Relaxed structures from a DFT study of Si2Cl6 adsorbed on α-cristobalite SiO2(101) with 2.4 OSiMe3 and 2.4 OH per nm²

They can include metastable forms and reference structures, such as a clean host or a free molecule. Learned potentials proposed many of the starting structures, and made any amorphous part.

A slab (C12Cl6H48O64Si38), relaxed in r2SCAN+rVV10 with the first 40 atoms held:
168
Lattice="12.8567 0 0 -2.0524 12.6918 0 0 0 33" pbc="T T F"
H 7.08 2.814 5
H 3.353 5.987 5
H -0.375 9.16 5
H 8.755 12.333 5
H 1.73 0.184 5.474
H 10.859 3.357 5.474
H 7.132 6.53 5.474
H 3.405 9.703 5.474
O 5.86 1.102 6.332
O 2.133 4.275 6.332
O 11.262 7.448 6.332
O 7.535 10.621 6.332
Si 6.589 2.542 6.355
Si 2.862 5.715 6.355
Si -0.866 8.888 6.355
Si 8.264 12.061 6.355
Si 2.254 0.294 6.843
O 9.267 0.518 6.773
Si 11.383 3.467 6.843
O 5.539 3.691 6.773
Si 7.656 6.64 6.843
O 1.812 6.864 6.773
Si 3.929 9.813 6.843
O 10.941 10.037 6.773
O 0 2.816 6.898
O 9.129 5.989 6.898
O 5.402 9.162 6.898
O 1.675 12.335 6.898
Si 5.232 0.017 7.345
O 2.383 1.84 7.29
Si 1.505 3.19 7.345
O 11.512 5.013 7.29
Si 10.634 6.363 7.345
O 7.785 8.186 7.29
Si 6.907 9.536 7.345
O 4.058 11.358 7.29
O 7.806 2.577 7.414
O 4.078 5.75 7.414
O 0.351 8.923 7.414
O 9.48 12.096 7.414
Si 9.104 1.723 7.832
Si 5.377 4.892 7.847
Si 1.648 8.068 7.841
O 10.411 2.671 7.866
O 6.681 5.846 7.866
O 2.957 9.015 7.866
Si 10.777 11.234 7.856
O -0.774 12.189 7.866
O 5.28 0.628 8.838
O 1.532 3.797 8.849
O 10.685 7.005 8.826
O 6.923 10.155 8.847
O 8.875 1.123 9.304
O 5.188 4.298 9.336
O 1.423 7.488 9.326
O 10.585 10.642 9.349
O 9.584 5.081 10.192
Si 4.824 0.203 10.324
O 0.481 1.893 10.307
Si 10.233 6.559 10.308
O 5.831 8.252 10.258
Si 6.483 9.729 10.343
O 2.091 11.428 10.264
Si 1.114 3.379 10.354
O 11.089 0.576 10.645
Si 9.597 1.173 10.742
O 3.606 6.93 10.694
O 7.366 3.778 10.77
Si 5.856 4.342 10.808
Si 2.113 7.534 10.783
O -0.128 10.095 10.814
Si -1.637 10.669 10.84
O 3.724 1.255 10.857
O 0.008 4.402 10.941
O 9.119 7.584 10.866
O 5.386 10.752 10.951
O 6.09 0.255 11.321
Si 12.539 0.886 11.294
O 9.697 2.687 11.307
O 2.391 3.447 11.341
Si 8.88 4.079 11.254
O 11.498 6.598 11.305
Si 5.078 7.243 11.277
O 7.746 9.762 11.344
Si 1.372 10.43 11.323
O 5.907 5.859 11.38
O 2.201 9.04 11.374
O -1.569 12.182 11.417
O 8.714 0.272 11.732
Si 3.627 2.531 11.844
O 4.979 3.417 11.791
O 1.24 6.62 11.774
O 10.319 9.752 11.818
Si -0.109 5.734 11.856
Si 8.974 8.851 11.867
Si 5.305 12.096 11.855
O 12.424 1.488 12.796
O 8.968 4.693 12.752
O 5.032 7.85 12.782
O 1.413 11.047 12.824
H 12.072 2.376 12.912
H 8.477 5.498 12.942
H 4.61 8.705 12.913
H 1.086 11.941 12.966
O 3.393 1.987 13.338
O 8.695 8.306 13.347
O -0.32 5.333 13.396
O 5.143 11.758 13.418
H 7.688 2.226 13.582
H -0.116 8.413 13.642
H 11.03 8.051 13.894
H 6.018 1.803 13.959
H 6.613 6.059 13.986
H 9.952 0.543 14.172
H 3.758 4.976 14.17
H 6.367 9.871 14.203
C 7.041 1.774 14.338
C -0.838 7.986 14.345
H 0.919 3.567 14.365
Si 7.592 0.035 14.726
H 5.175 4.058 14.681
Si 3.163 2.656 14.849
Si -0.326 6.255 14.79
C 7.254 6.286 14.841
H 2.081 6.81 14.793
Si 7.93 8.021 14.791
C 4.123 4.251 14.903
H 8.018 5.511 14.939
C 9.436 0.054 15.001
H 0.827 1.921 14.994
C 1.341 2.878 15.098
C 6.552 9.238 15.07
H 7.81 11.749 15.117
H 7.094 2.412 15.226
H -0.832 8.626 15.231
H 5.619 8.722 15.308
Cl -1.852 11.756 15.415
H 10.383 5.254 15.494
C 1.381 6.391 15.52
H 6.616 6.212 15.727
H 9.667 0.618 15.911
H 4.069 4.724 15.886
C 11.382 5.333 15.928
H 1.784 5.445 15.874
H 6.801 9.888 15.91
H 3.572 11.891 15.94
H 3.396 0.456 15.95
H 4.9 1.374 16.068
C 3.815 1.454 16.106
H 1.128 3.268 16.096
H 11.759 4.316 16.063
H 9.96 7.487 16.134
H 9.644 9.22 16.082
C 9.174 8.237 16.152
C 4.627 12.016 16.182
H 1.341 7.08 16.37
H 5.021 11.04 16.464
H 11.299 5.792 16.915
Cl 1.365 10.232 16.88
H 3.537 1.773 17.113
H 8.672 8.179 17.122
H 4.694 12.672 17.054
Si -1.801 11.798 17.446
Cl 0.707 0.981 18.093
Si -0.161 10.314 18.22
Cl 9.236 11.295 18.209
Cl -0.936 8.446 18.453
Cl 0.535 10.968 20.017

A slab (C12Cl6H48O64Si38), relaxed in r2SCAN+rVV10 with the first 40 atoms held:
168
Lattice="12.8567 0 0 -2.0524 12.6918 0 0 0 33" pbc="T T F"
H 7.08 2.814 5
H 3.353 5.987 5
H -0.375 9.16 5
H 8.755 12.333 5
H 1.73 0.184 5.474
H 10.859 3.357 5.474
H 7.132 6.53 5.474
H 3.405 9.703 5.474
O 5.86 1.102 6.332
O 2.133 4.275 6.332
O 11.262 7.448 6.332
O 7.535 10.621 6.332
Si 6.589 2.542 6.355
Si 2.862 5.715 6.355
Si -0.866 8.888 6.355
Si 8.264 12.061 6.355
Si 2.254 0.294 6.843
O 9.267 0.518 6.773
Si 11.383 3.467 6.843
O 5.539 3.691 6.773
Si 7.656 6.64 6.843
O 1.812 6.864 6.773
Si 3.929 9.813 6.843
O 10.941 10.037 6.773
O 0 2.816 6.898
O 9.129 5.989 6.898
O 5.402 9.162 6.898
O 1.675 12.335 6.898
Si 5.232 0.017 7.345
O 2.383 1.84 7.29
Si 1.505 3.19 7.345
O 11.512 5.013 7.29
Si 10.634 6.363 7.345
O 7.785 8.186 7.29
Si 6.907 9.536 7.345
O 4.058 11.358 7.29
O 7.806 2.577 7.414
O 4.078 5.75 7.414
O 0.351 8.923 7.414
O 9.48 12.096 7.414
Si 9.104 1.723 7.831
Si 5.377 4.892 7.847
Si 1.648 8.068 7.84
O 10.411 2.671 7.866
O 6.681 5.846 7.866
O 2.957 9.015 7.866
Si 10.778 11.234 7.856
O -0.774 12.189 7.865
O 5.282 0.624 8.84
O 1.535 3.796 8.849
O 10.687 7.004 8.826
O 6.922 10.153 8.848
O 8.877 1.123 9.304
O 5.186 4.298 9.336
O 1.424 7.487 9.325
O 10.586 10.643 9.349
O 9.567 5.087 10.188
Si 4.819 0.207 10.327
O 0.475 1.895 10.303
Si 10.224 6.562 10.306
O 5.813 8.261 10.261
Si 6.475 9.733 10.345
O 2.079 11.436 10.271
Si 1.109 3.38 10.352
O 11.084 0.577 10.656
Si 9.594 1.179 10.744
O 3.598 6.922 10.705
O 3.723 1.268 10.85
O 7.359 3.773 10.774
Si 5.852 4.346 10.808
Si 2.108 7.533 10.784
O -0.133 10.093 10.822
Si -1.641 10.671 10.842
O 0.001 4.406 10.928
O 9.113 7.594 10.854
O 5.383 10.763 10.95
O 6.079 0.257 11.332
Si 12.538 0.89 11.296
O 9.697 2.695 11.303
O 2.379 3.449 11.348
Si 8.873 4.082 11.253
O 11.483 6.594 11.311
Si 5.072 7.244 11.28
Si 1.368 10.43 11.327
O 5.91 5.866 11.374
O 2.2 9.042 11.369
O 7.734 9.761 11.351
O -1.57 12.185 11.418
O 8.705 0.285 11.735
Si 3.621 2.538 11.845
O 4.968 3.431 11.795
O 1.225 6.627 11.773
O 10.309 9.758 11.819
Si -0.118 5.732 11.852
Si 8.968 8.853 11.865
Si 5.3 12.103 11.86
O 8.963 4.697 12.75
O 12.434 1.496 12.797
O 5.03 7.846 12.788
O 1.413 11.04 12.831
H 12.08 2.383 12.914
H 8.463 5.497 12.943
H 4.605 8.698 12.924
H 1.075 11.929 12.98
O 3.394 1.987 13.336
O 8.696 8.294 13.341
O -0.323 5.32 13.391
O 5.148 11.761 13.424
H 7.721 2.234 13.603
H -0.139 8.406 13.616
H 11.016 8.007 13.869
H 6.049 1.808 13.967
H 6.616 6.051 13.999
H 9.975 0.548 14.156
H 3.817 4.962 14.218
H 6.369 9.854 14.197
C -0.852 7.971 14.323
C 7.07 1.776 14.352
H 0.948 3.578 14.376
Si 7.62 0.034 14.73
H 5.215 4.011 14.721
H 2.09 6.834 14.725
Si -0.308 6.252 14.779
C 7.264 6.279 14.849
Si 7.94 8.013 14.791
Si 3.18 2.638 14.857
C 4.165 4.217 14.939
H 8.028 5.504 14.94
C 9.467 0.045 14.982
H 0.834 1.939 15.014
C 1.362 2.889 15.112
C 6.566 9.234 15.071
H 7.841 11.738 15.074
H 7.119 2.405 15.246
H -0.864 8.621 15.2
H 5.636 8.722 15.33
Cl -1.863 11.819 15.372
H 10.423 5.243 15.538
C 1.413 6.405 15.469
H 6.634 6.204 15.74
H 1.833 5.462 15.809
H 3.387 0.419 15.92
H 9.709 0.591 15.899
H 4.112 4.672 15.931
H 6.825 9.896 15.898
H 4.903 1.313 16.043
C 11.43 5.336 15.951
H 3.625 11.872 15.983
C 3.82 1.408 16.09
H 1.157 3.287 16.108
H 11.818 4.324 16.096
H 9.975 7.477 16.129
C 9.192 8.231 16.145
H 9.665 9.211 16.067
C 4.681 12.026 16.207
H 1.39 7.09 16.323
Cl 1.356 10.194 16.525
H 5.098 11.066 16.511
H 11.361 5.811 16.932
H 6.797 0.012 17.062
H 3.555 1.714 17.105
H 8.695 8.181 17.118
Si -1.721 11.806 17.399
Si -0.003 10.337 18.029
Cl 0.757 0.981 18.088
Cl 9.365 11.232 18.226
Cl -0.765 8.485 18.402
Cl 0.905 11.034 19.71

A slab (C12Cl6H48O64Si38), relaxed in r2SCAN+rVV10 with the first 40 atoms held:
168
Lattice="12.8567 0 0 -2.0524 12.6918 0 0 0 33" pbc="T T F"
H 7.08 2.814 5
H 3.353 5.987 5
H -0.375 9.16 5
H 8.755 12.333 5
H 1.73 0.184 5.474
H 10.859 3.357 5.474
H 7.132 6.53 5.474
H 3.405 9.703 5.474
O 5.86 1.102 6.332
O 2.133 4.275 6.332
O 11.262 7.448 6.332
O 7.535 10.621 6.332
Si 6.589 2.542 6.355
Si 2.862 5.715 6.355
Si -0.866 8.888 6.355
Si 8.264 12.061 6.355
Si 2.254 0.294 6.843
O 9.267 0.518 6.773
Si 11.383 3.467 6.843
O 5.539 3.691 6.773
Si 7.656 6.64 6.843
O 1.812 6.864 6.773
Si 3.929 9.813 6.843
O 10.941 10.037 6.773
O 0 2.816 6.898
O 9.129 5.989 6.898
O 5.402 9.162 6.898
O 1.675 12.335 6.898
Si 5.232 0.017 7.345
O 2.383 1.84 7.29
Si 1.505 3.19 7.345
O 11.512 5.013 7.29
Si 10.634 6.363 7.345
O 7.785 8.186 7.29
Si 6.907 9.536 7.345
O 4.058 11.358 7.29
O 7.806 2.577 7.414
O 4.078 5.75 7.414
O 0.351 8.923 7.414
O 9.48 12.096 7.414
Si 9.104 1.723 7.832
Si 5.377 4.892 7.847
Si 1.648 8.068 7.84
O 10.411 2.671 7.866
O 6.681 5.845 7.866
O 2.957 9.015 7.866
Si 10.777 11.234 7.856
O -0.774 12.19 7.866
O 5.28 0.631 8.836
O 1.527 3.798 8.85
O 10.682 7.004 8.826
O 6.928 10.155 8.846
O 8.878 1.123 9.305
O 5.186 4.297 9.336
O 1.427 7.488 9.326
O 10.585 10.641 9.348
O 9.589 5.081 10.201
Si 4.825 0.204 10.323
O 0.48 1.898 10.314
Si 10.234 6.561 10.311
O 5.838 8.249 10.258
Si 6.488 9.727 10.341
O 2.092 11.43 10.257
Si 1.114 3.383 10.357
O 11.09 0.576 10.649
Si 9.598 1.172 10.744
O 3.611 6.933 10.695
O 7.368 3.776 10.762
Si 5.858 4.34 10.806
Si 2.119 7.537 10.782
O -0.125 10.094 10.809
Si -1.634 10.669 10.837
O 3.726 1.254 10.861
O 9.12 7.585 10.871
O 5.388 10.751 10.943
O 0.011 4.405 10.952
O 6.092 0.253 11.319
Si 12.541 0.886 11.298
O 9.697 2.686 11.31
O 2.397 3.452 11.336
Si 8.879 4.077 11.256
O 11.503 6.605 11.302
Si 5.085 7.241 11.277
O 7.748 9.764 11.345
Si 1.374 10.433 11.318
O 5.911 5.856 11.38
O 2.205 9.044 11.371
O -1.563 12.184 11.412
O 8.715 0.27 11.734
Si 3.628 2.533 11.844
O 4.983 3.414 11.791
O 1.246 6.624 11.775
O 10.322 9.754 11.817
Si -0.105 5.743 11.86
Si 8.978 8.855 11.87
Si 5.306 12.092 11.85
O 12.428 1.48 12.803
O 8.954 4.686 12.756
O 5.043 7.846 12.784
O 1.412 11.056 12.815
H 12.07 2.365 12.922
H 8.453 5.484 12.948
H 4.63 8.705 12.917
H 1.088 11.953 12.95
O 3.387 1.994 13.338
O -0.321 5.359 13.404
O 8.702 8.317 13.352
O 5.142 11.741 13.41
H 7.662 2.203 13.596
H -0.093 8.44 13.602
H 11.057 8.102 13.901
H 5.99 1.779 13.961
H 6.651 6.06 14.043
H 9.92 0.512 14.208
H 3.782 4.978 14.169
H 6.378 9.879 14.224
C 7.01 1.749 14.347
C -0.802 8.032 14.329
H 0.918 3.595 14.365
Si 7.558 0.009 14.733
H 5.187 4.045 14.684
H 2.12 6.806 14.726
Si 3.159 2.665 14.849
Si -0.296 6.301 14.785
Si 7.955 8.041 14.808
C 4.137 4.25 14.903
C 7.312 6.294 14.882
C 9.397 0.039 15.042
H 0.817 1.953 15.006
H 8.088 5.531 14.959
C 1.339 2.907 15.1
C 6.547 9.225 15.078
H 7.058 2.383 15.237
H -0.766 8.683 15.206
H 7.777 11.742 15.19
H 5.617 8.687 15.272
H 10.416 5.332 15.541
C 1.425 6.434 15.483
Cl -1.705 11.761 15.606
H 6.697 6.209 15.784
H 3.361 0.46 15.935
H 9.609 0.63 15.939
H 4.086 4.725 15.886
H 1.815 5.496 15.871
H 6.758 9.855 15.944
H 3.513 11.825 15.863
C 11.423 5.406 15.956
H 4.871 1.362 16.088
C 3.786 1.452 16.106
H 1.136 3.305 16.097
H 11.792 4.387 16.099
H 10.015 7.585 16.134
H 9.642 9.306 16.074
C 9.204 8.31 16.155
C 4.555 11.968 16.154
H 1.415 7.16 16.302
H 4.953 10.996 16.443
H 11.36 5.88 16.938
H 4.573 12.617 17.033
H 3.492 1.764 17.112
H 8.714 8.241 17.13
Si -1.832 11.896 17.63
Cl 1.552 10.75 17.848
Cl 0.627 1.108 18.228
Cl 9.148 11.41 18.251
Cl -0.844 8.524 18.384
Si -0.294 10.466 18.649
Cl -0.253 10.882 20.641

A slab (C12Cl6H48O64Si38), relaxed in r2SCAN+rVV10 with the first 40 atoms held:
168
Lattice="12.8567 0 0 -2.0524 12.6918 0 0 0 33" pbc="T T F"
H 7.08 2.814 5
H 3.353 5.987 5
H -0.375 9.16 5
H 8.755 12.333 5
H 1.73 0.184 5.474
H 10.859 3.357 5.474
H 7.132 6.53 5.474
H 3.405 9.703 5.474
O 5.86 1.102 6.332
O 2.133 4.275 6.332
O 11.262 7.448 6.332
O 7.535 10.621 6.332
Si 6.589 2.542 6.355
Si 2.862 5.715 6.355
Si -0.866 8.888 6.355
Si 8.264 12.061 6.355
Si 2.254 0.294 6.843
O 9.267 0.518 6.773
Si 11.383 3.467 6.843
O 5.539 3.691 6.773
Si 7.656 6.64 6.843
O 1.812 6.864 6.773
Si 3.929 9.813 6.843
O 10.941 10.037 6.773
O 0 2.816 6.898
O 9.129 5.989 6.898
O 5.402 9.162 6.898
O 1.675 12.335 6.898
Si 5.232 0.017 7.345
O 2.383 1.84 7.29
Si 1.505 3.19 7.345
O 11.512 5.013 7.29
Si 10.634 6.363 7.345
O 7.785 8.186 7.29
Si 6.907 9.536 7.345
O 4.058 11.358 7.29
O 7.806 2.577 7.414
O 4.078 5.75 7.414
O 0.351 8.923 7.414
O 9.48 12.096 7.414
Si 9.104 1.723 7.832
Si 5.377 4.892 7.846
Si 1.648 8.068 7.84
O 10.411 2.671 7.866
O 6.681 5.846 7.866
O 2.957 9.016 7.866
Si 10.778 11.234 7.856
O -0.774 12.19 7.866
O 5.278 0.63 8.837
O 10.683 7.007 8.825
O 6.927 10.156 8.845
O 1.527 3.798 8.851
O 8.879 1.122 9.305
O 5.187 4.297 9.334
O 1.428 7.487 9.326
O 10.587 10.641 9.349
O 9.593 5.083 10.199
Si 4.825 0.202 10.324
O 0.481 1.898 10.316
Si 10.238 6.563 10.31
O 5.842 8.249 10.259
Si 6.489 9.728 10.341
O 2.094 11.428 10.26
Si 1.117 3.383 10.359
O 11.092 0.575 10.65
Si 9.6 1.172 10.743
O 3.615 6.931 10.691
O 7.373 3.776 10.756
Si 5.863 4.339 10.802
Si 2.123 7.535 10.78
O -0.124 10.093 10.812
Si -1.632 10.669 10.839
O 3.725 1.249 10.866
O 9.124 7.586 10.872
O 5.389 10.75 10.945
O 0.015 4.404 10.959
O 6.094 0.253 11.318
Si 12.543 0.886 11.299
O 9.7 2.686 11.308
O 2.401 3.45 11.337
Si 8.882 4.078 11.253
O 11.508 6.606 11.299
Si 5.089 7.239 11.276
O 7.751 9.766 11.342
Si 1.377 10.429 11.32
O 5.914 5.854 11.379
O 2.209 9.042 11.37
O -1.561 12.184 11.414
O 8.717 0.27 11.733
Si 3.633 2.531 11.845
O 4.99 3.41 11.786
O 1.252 6.622 11.774
O 10.322 9.756 11.819
Si -0.102 5.745 11.861
Si 8.978 8.856 11.869
Si 5.308 12.092 11.851
O 12.429 1.48 12.804
O 8.956 4.688 12.753
O 5.043 7.842 12.783
O 1.417 11.047 12.82
H 12.072 2.365 12.924
H 8.472 5.497 12.939
H 4.635 8.704 12.915
H 1.081 11.938 12.962
O 3.401 2.001 13.345
O 8.696 8.316 13.349
O -0.319 5.373 13.408
O 5.144 11.745 13.412
H 7.705 2.207 13.588
H -0.086 8.463 13.593
H 6.026 1.802 13.947
H 11.065 8.115 13.888
H 3.796 5.006 14.113
H 6.668 6.051 14.088
H 9.948 0.449 14.195
H 6.372 9.882 14.24
C 7.045 1.762 14.337
H 0.939 3.623 14.348
C -0.794 8.052 14.319
H 5.205 4.082 14.635
Si 7.571 0.016 14.73
H 2.131 6.856 14.709
Si 3.181 2.704 14.842
Si -0.281 6.325 14.782
Si 7.962 8.049 14.813
C 4.156 4.291 14.858
C 7.345 6.295 14.912
C 9.408 0.019 15.043
H 0.842 1.987 15.004
H 8.131 5.541 14.971
C 1.36 2.944 15.091
C 6.535 9.212 15.083
H 7.096 2.398 15.225
H -0.764 8.707 15.193
H 5.609 8.657 15.248
H 7.764 11.717 15.228
C 1.444 6.465 15.465
Cl -1.848 11.85 15.465
H 10.438 5.366 15.572
H 4.114 4.785 15.832
H 1.847 5.526 15.837
H 6.753 6.208 15.828
H 9.631 0.635 15.919
H 3.504 11.923 15.886
H 3.394 0.533 16.005
C 11.45 5.443 15.973
H 9.646 9.352 16.04
H 6.723 9.825 15.966
H 4.908 1.438 16.095
C 3.824 1.53 16.129
H 1.152 3.35 16.083
H 11.819 4.426 16.127
H 10.035 7.636 16.133
C 9.218 8.353 16.146
C 4.559 11.995 16.153
H 1.432 7.179 16.294
H 4.905 10.993 16.405
H 11.401 5.932 16.948
Cl 1.357 10.332 16.974
H 4.635 12.616 17.049
H 3.55 1.883 17.127
H 8.738 8.301 17.126
Si -1.813 11.895 17.496
Cl 0.705 1.079 18.133
Cl 9.216 11.405 18.248
Si -0.188 10.407 18.293
Cl -0.958 8.534 18.508
Cl 0.477 11.059 20.102
